Relaxed surfaces of AcCuSi (I41md)

Miller indices refer to the conventional cell with roughly a = 4.3 Å, c = 14.8 Å. A slab's termination, or an adsorbate's site, needn't be the most stable one. Unless it was free, the lattice is the bulk crystal's, which may come from another functional.

A (112) slab with N added as an adsorbate (Ac6Cu6NSi6), relaxed in RPBE with the first 10 atoms held:
19
Lattice="6.1941 0 0 0 8.081 0 0 0 22.4833" pbc="T T F"
Cu 4.79 1.68 6.935
Cu 6.049 5.72 6.935
Ac 1.495 2.884 7.27
Ac 3.15 6.925 7.27
Si 4.5 3.981 7.462
Si 0.146 8.022 7.462
Cu 1.549 0.478 9.511
Cu 3.097 4.519 9.511
Ac 4.646 1.669 10.005
Ac 0 5.71 10.005
Si 1.532 2.801 10.452
Si 3.111 6.845 10.474
Cu 6.17 3.359 12.355
Cu 4.684 7.334 12.391
Ac 1.609 0.514 12.924
Ac 3.03 4.437 13.046
Si 6.162 5.63 13.172
Si 4.769 1.535 13.264
N 3.249 2.114 13.767
